Relaxed structures from a DFT study of interstitial O in amorphous In-Ga oxide (In:Ga = 3:1)

They can include metastable forms and reference structures, such as a clean host or a free molecule. Learned potentials proposed many of the starting structures, and made any amorphous part.

A periodic cell (Ga18In54O109), relaxed in r2SCAN:
181
Lattice="13.2629 0 0 0 13.2629 0 0 0 13.2629" pbc="T T T"
Ga 2.103 3.342 0.021
O 9.005 1.196 0.086
O 1.471 1.329 0.202
O 4.349 9.969 0.167
O 5.21 7.414 0.424
Ga 7.233 1.501 0.464
O 10.678 8.726 0.486
O 4.008 12.622 0.804
O 7.717 9.032 0.939
O 12.293 11.727 0.948
O 0.623 4.092 1.018
In 7.33 4.78 1.043
O 0.993 9.253 1.133
O 9.463 11.37 1.096
In 11.962 4.944 1.151
In 2.57 10.776 1.166
In 10.244 2.143 1.447
In 4.03 6.072 1.521
In 9.159 7.509 1.484
O 2.019 6.693 1.635
In 5.669 9.13 1.641
O 6.357 11.362 1.636
O 2.891 2.869 1.745
O 5.454 4.609 1.775
In 11.252 10.159 1.921
O 6.386 1.349 2.119
O 10.559 6.076 2.111
O 8.56 3.43 2.181
In 1.705 1.213 2.356
O 1.431 12.185 2.367
O 11.467 3.348 2.466
O 7.805 6.252 2.642
In 8.129 10.667 2.583
In 5.192 12.844 2.611
In 4.667 2.991 2.761
In 1.47 4.705 2.813
In 0.581 7.927 2.802
O 9.618 9.146 2.925
O 9.524 0.953 3.003
O 3.605 10.402 3.047
O 4.696 7.651 3.091
Ga 12.963 12.28 3.141
O 13.046 0.867 3.17
O 3.473 0.532 3.427
O 11.247 11.739 3.44
O 3.442 4.864 3.534
In 9.544 4.92 3.479
O 13.253 6.031 3.493
O 6.714 9.324 3.609
O 12.472 9.335 3.553
In 7.809 2.056 3.784
O 1.033 3.124 4.105
In 6.672 7.186 4.068
Ga 3.592 8.777 4.111
In 2.583 11.947 4.162
Ga 9.909 12.873 4.198
In 12.262 2.495 4.269
O 1.791 8.612 4.348
O 5.759 2.518 4.436
O 8.837 11.382 4.447
O 5.912 12.062 4.435
In 10.347 9.61 4.787
O 11.103 4.274 4.866
O 9.31 6.622 4.913
O 0.501 11.655 4.864
O 8.393 3.786 4.972
O 5.884 5.431 5.04
O 10.606 7.349 4.961
Ga 6.069 10.305 5.06
Ga 4.042 5.337 5.19
Ga 0.22 9.685 5.276
O 8.396 0.822 5.404
In 12.284 6.006 5.437
O 10.985 0.243 5.597
O 4.503 9.453 5.586
O 3.569 6.998 5.803
O 12.952 7.907 5.968
O 2.701 1.532 6.078
Ga 7.036 4.458 6.063
O 6.93 7.778 6.056
O 11.834 10.35 6.12
O 3.12 11.969 6.085
In 4.725 2.031 6.152
In 1.459 3.231 6.179
In 7.03 12.736 6.162
O 12.647 2.531 6.356
O 3.641 4.003 6.42
In 1.632 7.459 6.537
In 9.984 4.032 6.619
O 0.964 5.306 6.569
O 9.413 9.287 6.625
O 6.865 10.692 6.667
In 12.411 12.316 6.682
O 1.465 9.58 6.8
In 8.78 7.22 6.882
Ga 9.732 0.633 7.014
In 5.121 7.839 7.037
Ga 2.452 0.087 7.09
O 5.43 0.363 7.08
O 6.258 3.247 7.235
O 8.243 5.146 7.332
O 11.185 5.588 7.274
In 3.13 10.476 7.538
O 8.653 12.48 7.575
O 0.688 0.141 7.714
O 9.383 2.366 7.695
Ga 8.48 10.548 7.681
In 11.407 9.38 7.974
O 11.227 0.27 8.204
O 5.338 6.102 8.152
In 12.618 1.926 8.338
O 1.211 3.109 8.362
In 4.569 4.131 8.375
O 4.639 9.365 8.383
Ga 1.27 5.136 8.512
O 1.975 6.927 8.531
O 10.009 7.588 8.539
O 12.546 11.161 8.616
O 3.08 12.441 8.61
O 4.066 2.072 8.882
In 7.703 3.01 8.869
Ga 11.572 6.391 8.905
O 7.501 9.107 8.875
O 12.532 8.005 9.047
O 9.846 10.446 9.024
In 4.959 0.116 9.116
O 6.396 11.821 9.345
O 12.922 5.119 9.367
Ga 6.013 10.034 9.465
In 0.982 12.163 9.518
O 1.964 10.219 9.594
O 2.912 4.623 9.682
O 6.726 1.348 9.846
Ga 8.818 8.207 9.809
In 10.963 12.042 9.865
O 6.055 4.038 10
In 6.176 6.136 10.024
In 1.16 8.234 9.958
In 2.398 2.534 10.075
O 8.096 6.515 10.244
O 12.104 2.203 10.328
O 8.98 3.477 10.483
O 1.702 0.638 10.64
In 7.656 12.909 10.724
O 11.055 6.201 10.75
O 9.664 0.167 10.888
O 4.545 6.639 11.104
O 5.255 9.527 11.06
O 12.786 12.533 11.054
In 3.276 10.506 11.193
O 4.327 12.349 11.19
Ga 3.016 5.609 11.276
O 1.327 6.381 11.276
In 10.293 2.169 11.415
In 5.688 2.471 11.419
In 12.832 4.889 11.439
O 9.508 8.544 11.405
In 9.336 5.261 11.504
O 1.044 3.33 11.651
O 13.21 8.963 11.685
O 2.721 8.531 11.811
In 0.026 1.283 11.87
O 3.686 2.242 11.886
O 10.793 11.041 11.874
O 7.486 11.223 11.921
In 11.419 7.924 11.969
Ga 4.546 8.199 12.177
In 3.002 0.252 12.42
O 6.381 0.503 12.419
O 11.018 4.045 12.535
In 13.04 10.915 12.452
O 1.868 11.476 12.505
In 8.976 10.026 12.725
In 5.668 11.713 12.877
O 11.525 1.259 13.047
O 6.906 3.165 12.958
O 3.189 4.889 12.961
O 12.613 6.463 13.063
In 1.221 7.595 13.07
In 10.491 12.702 13.142
O 8.522 6.024 13.205

A periodic cell (Ga18In54O109), relaxed in HSE06:
181
Lattice="13.2629 0 0 0 13.2629 0 0 0 13.2629" pbc="T T T"
O 9.012 1.196 0.103
Ga 2.078 3.34 0.059
O 1.473 1.316 0.189
O 4.347 9.999 0.15
O 5.189 7.451 0.415
Ga 7.24 1.493 0.474
O 10.683 8.737 0.482
O 12.264 11.695 0.827
O 3.989 12.646 0.811
O 7.733 9.026 0.932
O 0.636 4.113 1.06
In 7.36 4.772 1.051
In 11.951 4.912 1.133
O 1.004 9.224 1.139
O 9.459 11.372 1.071
In 2.551 10.766 1.157
In 10.229 2.117 1.475
In 4.035 6.094 1.498
In 9.186 7.512 1.483
O 2.033 6.698 1.641
In 5.678 9.151 1.613
O 6.361 11.359 1.632
O 2.916 2.8 1.753
O 5.474 4.652 1.761
In 11.276 10.199 1.905
O 6.401 1.339 2.129
O 10.549 6.034 2.092
O 8.569 3.434 2.203
In 1.786 1.1 2.3
O 11.502 3.3 2.438
O 1.404 12.127 2.403
In 8.149 10.644 2.558
In 5.21 12.843 2.611
O 7.828 6.265 2.654
In 4.674 3.059 2.753
In 1.47 4.765 2.832
In 0.581 7.962 2.82
O 9.66 9.152 2.902
O 9.506 0.956 3.028
O 3.619 10.391 3.013
O 4.703 7.65 3.072
O 13.193 0.903 3.279
Ga 13.015 12.327 3.306
O 3.471 0.433 3.445
O 11.291 11.82 3.366
O 3.457 4.872 3.518
In 9.53 4.939 3.494
O -0.001 6.084 3.505
O 6.727 9.313 3.578
O 12.471 9.373 3.563
In 7.8 2.056 3.8
In 6.643 7.182 4.043
Ga 3.602 8.778 4.085
O 1.023 3.292 4.197
In 2.615 11.879 4.174
Ga 9.915 12.86 4.187
In 12.329 2.565 4.261
O 1.804 8.676 4.326
O 5.729 2.515 4.417
O 8.888 11.347 4.399
O 5.931 12.051 4.426
In 10.375 9.572 4.774
O 11.098 4.284 4.86
O 9.368 6.627 4.946
O 10.634 7.334 4.923
O 0.526 11.65 4.94
O 8.38 3.794 4.971
O 5.877 5.43 5.037
Ga 6.093 10.293 5.034
Ga 4.037 5.332 5.189
Ga 0.239 9.667 5.304
O 8.365 0.811 5.405
In 12.297 6.005 5.441
O 4.536 9.428 5.542
O 10.956 0.172 5.623
O 3.553 6.987 5.807
O 13.006 7.883 5.941
O 6.916 7.762 6.03
O 2.701 1.546 6.102
In 4.719 2.047 6.148
Ga 7.034 4.473 6.069
O 11.842 10.323 6.128
O 3.114 11.944 6.101
In 1.457 3.24 6.233
In 7.003 12.736 6.168
O 12.646 2.517 6.361
O 3.651 4.006 6.427
In 9.973 4.058 6.612
O 0.975 5.31 6.63
In 1.644 7.442 6.584
O 9.417 9.28 6.602
O 6.888 10.69 6.637
In 12.384 12.297 6.72
O 1.491 9.551 6.818
In 8.756 7.244 6.873
Ga 9.707 0.631 7.007
In 5.115 7.836 7.013
Ga 2.436 0.078 7.071
O 5.421 0.386 7.074
O 6.262 3.261 7.242
O 8.247 5.181 7.306
O 11.207 5.575 7.277
In 3.111 10.483 7.578
O 8.623 12.489 7.57
O 0.677 0.131 7.71
O 9.359 2.382 7.666
Ga 8.489 10.553 7.655
In 11.394 9.394 7.99
O 11.207 0.281 8.206
O 5.318 6.11 8.159
In 12.611 1.914 8.333
O 4.655 9.379 8.332
O 1.189 3.105 8.398
In 4.567 4.126 8.38
O 9.983 7.584 8.533
Ga 1.265 5.142 8.551
O 1.968 6.937 8.576
O 12.541 11.172 8.618
O 3.068 12.454 8.605
O 4.054 2.08 8.88
In 7.696 2.976 8.877
Ga 11.562 6.4 8.904
O 7.511 9.13 8.883
O 12.527 8.011 9.019
O 9.858 10.48 8.976
In 4.945 0.131 9.103
O 12.917 5.145 9.399
O 6.361 11.835 9.353
Ga 6.006 10.041 9.451
In 0.978 12.176 9.511
O 1.952 10.23 9.62
O 2.909 4.615 9.692
Ga 8.797 8.184 9.815
O 6.708 1.344 9.858
In 10.938 12.07 9.851
O 6.056 4.027 9.997
In 6.155 6.117 10.02
In 1.14 8.239 9.975
In 2.398 2.53 10.088
O 12.099 2.178 10.318
O 8.059 6.518 10.278
O 8.975 3.469 10.487
O 1.692 0.641 10.646
O 11.03 6.218 10.746
In 7.633 12.901 10.733
O 9.625 0.193 10.858
O 5.211 9.501 11.015
O 12.779 12.535 11.026
O 4.544 6.605 11.127
In 3.266 10.504 11.218
O 4.313 12.338 11.201
Ga 3.008 5.587 11.295
O 1.331 6.375 11.303
In 10.299 2.164 11.406
In 5.7 2.471 11.432
In 12.833 4.894 11.447
O 9.511 8.565 11.389
In 9.334 5.253 11.493
O 1.037 3.326 11.676
O 13.184 8.944 11.678
O 2.705 8.528 11.824
O 10.739 11.069 11.812
In 0.019 1.28 11.864
O 3.707 2.217 11.855
O 7.45 11.215 11.92
In 11.398 7.909 11.987
Ga 4.53 8.192 12.152
In 3.005 0.253 12.403
O 6.388 0.502 12.428
In 13.026 10.906 12.378
O 11.04 4.049 12.506
O 1.853 11.465 12.51
In 8.966 10.037 12.707
In 5.651 11.736 12.888
O 11.515 1.254 13.026
O 6.897 3.157 12.98
O 3.186 4.861 12.978
O 12.605 6.448 13.062
In 1.21 7.581 13.084
In 10.508 12.689 13.123
O 8.546 6.001 13.208

A periodic cell (Ga18In54O109, charge -1, net moment 1 μB), relaxed in r2SCAN:
181
Lattice="13.2629 0 0 0 13.2629 0 0 0 13.2629" pbc="T T T"
Ga 2.185 3.342 0.002
O 4.346 10.092 0.132
O 6.314 3.103 0.164
O 1.465 1.38 0.251
O 5.162 7.476 0.37
Ga 7.389 1.508 0.481
O 10.69 8.75 0.509
O 8.987 0.549 0.925
O 4.079 12.761 0.86
O 0.726 4.179 0.959
O 7.74 9.02 0.963
O 12.357 11.736 1.029
In 7.403 4.798 1.107
In 11.995 5.019 1.087
O 0.964 9.36 1.086
O 9.505 11.264 1.13
In 2.601 10.838 1.171
In 10.233 2.25 1.465
In 3.981 6.123 1.509
O 1.987 6.812 1.548
In 9.199 7.56 1.521
In 5.659 9.187 1.577
O 6.381 11.349 1.626
O 3.075 2.848 1.686
O 5.598 4.948 2.035
In 11.209 10.186 1.991
O 10.643 6.179 2.139
O 6.539 1.282 2.169
In 5.056 2.958 2.232
O 11.602 3.438 2.341
O 1.581 12.33 2.329
O 8.586 3.539 2.355
In 1.77 1.346 2.456
In 5.283 12.869 2.622
In 0.585 7.923 2.731
In 8.148 10.678 2.655
In 1.391 4.706 2.828
O 7.947 6.351 2.782
O 4.649 7.714 3.024
Ga 13.031 12.301 2.996
O 13.088 0.865 3.128
O 9.642 9.177 3.102
O 3.549 10.375 3.051
O 3.304 5.103 3.415
O 11.284 11.815 3.406
O 10.072 1.454 3.476
O 13.226 6.063 3.523
O 12.446 9.261 3.524
O 3.601 0.613 3.613
In 9.606 5.129 3.595
O 6.681 9.342 3.579
In 7.904 2.25 3.949
O 1.006 3.052 4.027
In 6.525 7.168 3.995
Ga 3.531 8.763 4.09
O 8.445 12.094 4.142
Ga 10.043 12.966 4.125
In 12.083 2.391 4.182
O 5.762 2.69 4.227
In 2.66 11.981 4.173
O 1.726 8.582 4.354
O 5.631 12.008 4.482
O 0.575 11.589 4.693
In 10.761 8.863 4.839
O 11.069 4.186 4.885
Ga 5.992 10.265 5.044
O 8.362 4.059 5.065
Ga 3.949 5.253 5.095
O 5.779 5.495 5.092
O 10.09 6.819 5.071
Ga 0.313 9.773 5.261
In 4.473 1.749 5.501
In 12.219 5.886 5.463
O 4.469 9.361 5.572
O 10.887 0.091 5.73
O 8.285 1.153 5.653
O 3.475 6.916 5.778
O 12.735 7.871 5.878
In 7.074 12.765 5.946
O 2.501 1.395 6.032
O 6.951 7.75 5.979
In 1.366 3.156 6.125
O 11.94 10.325 6.124
O 3.002 11.87 6.148
O 3.584 3.824 6.231
Ga 6.953 4.617 6.182
O 12.612 2.403 6.296
O 0.908 5.264 6.525
In 1.52 7.395 6.458
O 9.515 9.308 6.508
O 6.943 10.711 6.534
In 9.902 4.055 6.664
O 5.39 0.445 6.822
In 8.844 7.262 6.761
O 1.427 9.482 6.818
In 12.322 12.282 6.804
In 5.087 7.701 6.947
Ga 9.66 0.66 7.067
Ga 2.389 0.021 7.152
O 6.335 3.261 7.253
O 11.239 5.474 7.343
O 8.234 5.31 7.382
In 3.095 10.395 7.599
Ga 8.525 10.569 7.583
O 8.558 12.505 7.551
O 0.636 0.086 7.793
O 9.481 2.399 7.823
O 5.321 5.927 8.018
In 11.431 9.403 7.997
In 4.541 3.904 8.211
O 11.167 0.251 8.293
In 12.551 1.923 8.323
O 1.167 3.091 8.326
O 4.671 9.263 8.304
Ga 1.279 5.103 8.486
O 1.959 6.903 8.454
O 10.023 7.608 8.503
O 3.114 12.418 8.643
O 12.556 11.142 8.719
O 7.556 9.139 8.795
In 5.025 0.152 8.875
O 3.982 1.985 8.883
In 7.685 2.963 8.876
Ga 11.584 6.402 8.905
O 9.869 10.52 8.949
O 12.578 8.001 8.995
O 6.328 11.798 9.292
O 12.958 5.153 9.386
Ga 6.02 9.989 9.379
O 2.931 4.58 9.608
O 2.019 10.215 9.608
In 0.986 12.156 9.613
O 6.701 1.303 9.803
Ga 8.805 8.181 9.774
In 6.195 5.991 9.865
In 1.203 8.221 9.91
O 6.003 3.927 10.033
In 10.963 12.053 9.951
In 2.354 2.516 10.068
O 12.109 2.181 10.334
O 8.031 6.566 10.332
O 8.982 3.579 10.416
O 1.669 0.638 10.686
O 11.059 6.297 10.732
In 7.646 12.867 10.65
O 9.629 0.171 11.007
O 4.591 6.59 10.977
O 5.295 9.496 10.996
Ga 3.068 5.562 11.216
O 1.399 6.392 11.249
In 3.355 10.535 11.233
O 12.78 12.535 11.153
O 4.356 12.386 11.274
In 10.29 2.243 11.383
In 12.91 4.953 11.441
O 9.521 8.603 11.353
In 5.663 2.416 11.494
In 9.384 5.307 11.499
O 1.075 3.349 11.642
O 13.242 8.994 11.635
O 2.779 8.543 11.756
In 0.002 1.323 11.936
O 3.643 2.254 11.9
O 10.821 11.014 11.926
O 7.478 11.224 11.907
In 11.428 7.996 11.961
Ga 4.598 8.124 12.037
O 6.541 0.567 12.39
O 11.157 4.163 12.449
In 2.977 0.273 12.459
In 13.094 10.897 12.531
O 1.894 11.511 12.504
In 8.953 10.025 12.728
O 3.276 4.905 12.933
In 5.699 11.815 12.899
O 8.898 2.499 13.035
O 12.656 6.563 13.045
In 1.261 7.677 13.009
O 11.456 1.288 13.062
In 10.537 12.677 13.188
O 8.59 6.001 13.254

A periodic cell (Ga18In54O109, charge -1, net moment 1 μB), relaxed in HSE06:
181
Lattice="13.2629 0 0 0 13.2629 0 0 0 13.2629" pbc="T T T"
Ga 2.162 3.342 0.018
O 6.334 3.1 0.146
O 4.342 10.085 0.142
O 1.463 1.374 0.234
O 5.138 7.48 0.366
Ga 7.381 1.501 0.479
O 10.68 8.738 0.506
O 8.989 0.557 0.931
O 7.746 9.006 0.945
O 4.071 12.76 0.863
O 0.73 4.184 0.987
O 12.347 11.704 1.008
In 7.407 4.788 1.117
In 11.991 5.007 1.077
O 0.98 9.331 1.105
O 9.506 11.247 1.117
In 2.589 10.819 1.167
In 10.232 2.242 1.49
In 3.977 6.124 1.512
O 1.992 6.808 1.543
In 9.196 7.554 1.514
In 5.678 9.176 1.556
O 6.378 11.338 1.616
O 3.075 2.809 1.689
O 5.586 4.929 1.997
In 11.21 10.176 1.983
O 6.506 1.272 2.144
O 10.614 6.143 2.111
In 5.056 2.947 2.198
O 11.616 3.424 2.325
O 1.574 12.312 2.318
In 1.79 1.294 2.423
O 8.578 3.534 2.374
In 8.152 10.678 2.637
In 5.275 12.854 2.611
In 0.605 7.925 2.748
O 7.946 6.356 2.789
In 1.386 4.712 2.85
O 4.668 7.715 3.017
O 3.549 10.385 3.041
Ga 13.045 12.292 3.032
O 9.644 9.184 3.092
O 13.148 0.858 3.18
O 3.299 5.115 3.42
O 11.293 11.824 3.385
O 10.126 1.456 3.485
O 13.229 6.076 3.521
O 12.435 9.242 3.518
O 3.583 0.575 3.619
In 9.607 5.149 3.608
O 6.695 9.34 3.56
In 7.881 2.294 3.968
In 6.529 7.18 3.999
O 0.98 3.1 4.072
Ga 3.55 8.777 4.066
O 8.465 12.085 4.114
Ga 10.052 12.972 4.123
In 12.11 2.415 4.176
O 5.737 2.674 4.196
In 2.65 11.951 4.167
O 1.757 8.579 4.347
O 5.656 12.003 4.458
O 0.596 11.532 4.672
In 10.761 8.901 4.829
O 11.077 4.216 4.883
Ga 6.01 10.263 5.026
O 8.368 4.082 5.071
Ga 3.966 5.246 5.095
O 5.795 5.499 5.09
O 10.126 6.859 5.067
Ga 0.333 9.735 5.286
In 4.442 1.741 5.459
In 12.236 5.909 5.461
O 4.504 9.336 5.54
O 8.296 1.143 5.599
O 10.87 0.046 5.749
O 3.493 6.889 5.822
O 12.813 7.867 5.868
In 7.086 12.767 5.904
O 6.962 7.742 5.978
O 2.498 1.413 6.056
O 3.004 11.867 6.138
In 1.352 3.162 6.15
O 3.607 3.818 6.23
Ga 6.977 4.664 6.207
O 11.965 10.306 6.152
O 12.597 2.411 6.312
In 1.556 7.383 6.488
O 9.525 9.331 6.501
O 6.96 10.723 6.507
O 0.92 5.26 6.558
In 9.92 4.083 6.663
In 8.87 7.296 6.742
O 5.415 0.479 6.771
O 1.478 9.468 6.82
In 12.28 12.264 6.849
In 5.104 7.706 6.946
Ga 2.368 0.009 7.131
Ga 9.651 0.672 7.058
O 6.376 3.315 7.288
O 11.253 5.502 7.338
O 8.281 5.361 7.355
O 8.534 12.53 7.524
In 3.099 10.416 7.615
Ga 8.524 10.594 7.575
O 0.624 0.061 7.779
O 9.457 2.42 7.785
O 5.337 5.943 8.041
In 11.413 9.422 8.028
In 4.554 3.913 8.203
O 11.154 0.268 8.298
In 12.553 1.915 8.327
O 1.153 3.082 8.349
O 4.688 9.291 8.27
Ga 1.269 5.104 8.507
O 1.933 6.909 8.489
O 10.012 7.635 8.503
O 3.127 12.439 8.621
O 12.543 11.155 8.741
In 5.045 0.186 8.804
O 7.562 9.181 8.821
O 4.001 2.007 8.886
In 7.694 2.954 8.898
Ga 11.58 6.42 8.91
O 9.877 10.577 8.919
O 12.565 8.021 9.005
O 6.298 11.824 9.305
O 12.946 5.167 9.404
Ga 6.01 10.01 9.384
O 2.928 4.575 9.608
O 2.008 10.232 9.62
In 0.983 12.165 9.609
O 6.696 1.306 9.802
Ga 8.784 8.169 9.78
In 6.175 5.981 9.898
In 1.185 8.231 9.927
In 10.95 12.082 9.963
In 2.369 2.511 10.071
O 6.013 3.926 10.052
O 12.099 2.156 10.333
O 8.012 6.563 10.339
O 8.994 3.565 10.427
O 1.666 0.64 10.678
O 11.03 6.308 10.729
In 7.62 12.871 10.668
O 9.599 0.185 10.984
O 4.573 6.58 10.994
O 5.254 9.484 10.976
O 12.787 12.535 11.144
Ga 3.052 5.549 11.224
O 1.394 6.392 11.265
O 9.527 8.632 11.335
In 3.333 10.53 11.251
O 4.332 12.355 11.313
In 10.293 2.229 11.395
In 12.911 4.952 11.444
In 5.659 2.411 11.491
In 9.38 5.296 11.494
O 1.072 3.346 11.646
O 13.218 8.991 11.652
O 2.754 8.545 11.763
In 0.002 1.32 11.924
O 3.652 2.228 11.883
O 10.801 11.048 11.918
O 7.455 11.222 11.91
In 11.413 7.984 11.969
Ga 4.571 8.124 12.035
O 6.535 0.565 12.387
O 11.167 4.164 12.436
In 2.974 0.265 12.455
In 13.079 10.904 12.507
O 1.876 11.499 12.517
In 8.946 10.033 12.717
O 3.265 4.882 12.935
In 5.681 11.809 12.905
O 12.648 6.548 13.037
In 1.245 7.67 13.021
O 11.46 1.269 13.059
O 8.921 2.47 13.062
O 8.578 5.974 13.247
In 10.55 12.668 13.219

A periodic cell (Ga18In54O109, charge -2), relaxed in r2SCAN:
181
Lattice="13.2629 0 0 0 13.2629 0 0 0 13.2629" pbc="T T T"
Ga 2.187 3.334 -0.001
In 10.443 12.705 0.016
O 4.343 10.135 0.117
O 1.449 1.385 0.246
O 6.25 3.049 0.186
O 5.134 7.505 0.356
Ga 7.529 1.525 0.462
O 10.695 8.72 0.51
O 4.107 12.809 0.853
O 0.741 4.181 0.958
In 7.471 4.687 1.011
O 7.724 9.003 0.955
O 8.997 0.537 1.074
In 12.005 5.008 1.096
O 0.978 9.342 1.106
O 9.515 11.175 1.139
O 12.364 11.726 1.057
In 2.592 10.831 1.162
In 10.166 2.262 1.447
In 4.019 6.109 1.497
In 9.191 7.548 1.526
O 2.018 6.8 1.551
In 5.654 9.204 1.563
O 6.382 11.353 1.627
O 3.083 2.84 1.682
O 5.666 4.96 1.986
In 11.214 10.158 1.996
O 10.65 6.166 2.142
O 6.578 1.306 2.175
In 5.087 2.969 2.191
O 11.601 3.4 2.308
O 1.606 12.339 2.306
O 8.579 3.551 2.41
In 1.78 1.339 2.453
In 5.321 12.908 2.615
In 0.596 7.907 2.732
In 8.152 10.683 2.658
In 1.422 4.703 2.821
O 7.972 6.354 2.802
O 4.662 7.701 3.017
O 3.554 10.349 3.03
Ga 13.039 12.282 2.98
O 9.636 9.165 3.116
O 13.119 0.844 3.162
O 3.346 5.079 3.402
O 11.284 11.806 3.411
O 10.096 1.478 3.535
O 13.246 6.05 3.522
O 12.444 9.233 3.527
O 3.609 0.604 3.617
In 9.594 5.135 3.605
O 6.68 9.343 3.569
In 7.888 2.238 3.951
O 1.001 3.064 4.03
In 6.535 7.162 3.979
Ga 3.537 8.746 4.074
Ga 10.041 12.97 4.109
In 12.071 2.392 4.158
O 5.739 2.708 4.221
In 2.685 11.962 4.152
O 8.443 12.088 4.156
O 1.738 8.555 4.359
O 5.615 11.996 4.471
O 0.607 11.534 4.633
In 10.76 8.877 4.848
O 11.077 4.203 4.877
Ga 5.993 10.254 5.036
O 8.369 4.046 5.088
Ga 3.967 5.23 5.09
O 5.791 5.502 5.107
O 10.103 6.833 5.089
Ga 0.322 9.757 5.262
In 4.448 1.746 5.474
In 12.223 5.892 5.458
O 4.467 9.348 5.56
O 8.246 1.152 5.663
O 10.848 0.038 5.752
O 3.481 6.89 5.779
O 12.757 7.867 5.879
In 7.051 12.76 5.94
O 2.478 1.392 6.023
O 6.951 7.766 5.968
In 1.34 3.148 6.13
O 11.957 10.318 6.139
O 2.989 11.862 6.138
O 3.582 3.814 6.233
Ga 6.965 4.615 6.191
O 12.583 2.398 6.3
O 0.91 5.259 6.531
In 1.533 7.387 6.458
O 9.516 9.327 6.52
O 6.934 10.707 6.532
In 9.912 4.062 6.664
O 5.362 0.444 6.806
In 8.839 7.278 6.758
O 1.438 9.473 6.821
In 12.283 12.275 6.849
In 5.091 7.686 6.934
Ga 2.368 0.013 7.136
Ga 9.632 0.654 7.062
O 6.345 3.265 7.266
O 11.251 5.474 7.349
O 8.238 5.331 7.384
In 3.098 10.395 7.598
Ga 8.517 10.584 7.591
O 8.514 12.52 7.575
O 0.62 0.078 7.789
O 9.482 2.393 7.797
O 5.325 5.92 8.024
In 11.416 9.413 8.023
In 4.544 3.896 8.21
O 11.144 0.252 8.309
In 12.51 1.94 8.337
O 1.144 3.089 8.329
O 4.671 9.251 8.289
Ga 1.276 5.104 8.486
O 1.954 6.907 8.459
O 10.018 7.613 8.503
O 3.103 12.421 8.632
O 12.544 11.14 8.746
O 7.56 9.136 8.799
In 5.013 0.156 8.862
O 3.965 1.983 8.864
In 7.696 2.951 8.878
Ga 11.576 6.403 8.916
O 9.864 10.561 8.948
O 12.571 8.005 9.009
O 6.303 11.788 9.281
O 12.961 5.166 9.393
Ga 6.015 9.978 9.368
O 2.928 4.576 9.597
O 2.028 10.22 9.613
In 0.985 12.157 9.613
O 6.687 1.294 9.788
Ga 8.8 8.163 9.784
In 6.211 5.969 9.865
In 1.2 8.231 9.916
In 10.946 12.088 9.987
In 2.347 2.51 10.061
O 6.01 3.909 10.05
O 12.067 2.191 10.345
O 9.061 3.624 10.308
O 8.027 6.571 10.371
In 7.639 12.852 10.626
O 1.659 0.641 10.686
O 11.044 6.298 10.737
O 9.59 0.21 11.009
O 4.592 6.577 10.961
O 5.285 9.488 10.981
O 12.782 12.548 11.14
Ga 3.07 5.549 11.21
In 3.362 10.548 11.248
O 1.41 6.396 11.251
O 9.561 8.65 11.319
O 4.359 12.405 11.274
In 10.236 2.28 11.443
In 12.926 4.959 11.446
In 5.67 2.385 11.514
In 9.392 5.266 11.532
O 1.082 3.35 11.635
O 13.238 9.011 11.648
O 2.777 8.549 11.751
In 13.234 1.335 11.93
O 3.639 2.246 11.885
O 7.469 11.212 11.897
In 11.437 7.978 11.97
Ga 4.593 8.113 12.007
O 10.803 11.077 11.961
O 6.615 0.575 12.387
In 2.962 0.276 12.461
O 11.207 4.186 12.45
In 13.052 10.928 12.524
O 1.878 11.516 12.502
In 8.946 10.01 12.727
O 3.287 4.893 12.924
In 5.715 11.858 12.907
O 11.425 1.29 13.048
O 8.844 2.821 13.034
In 1.274 7.678 13.018
O 12.68 6.565 13.058
O 8.585 6.039 13.248
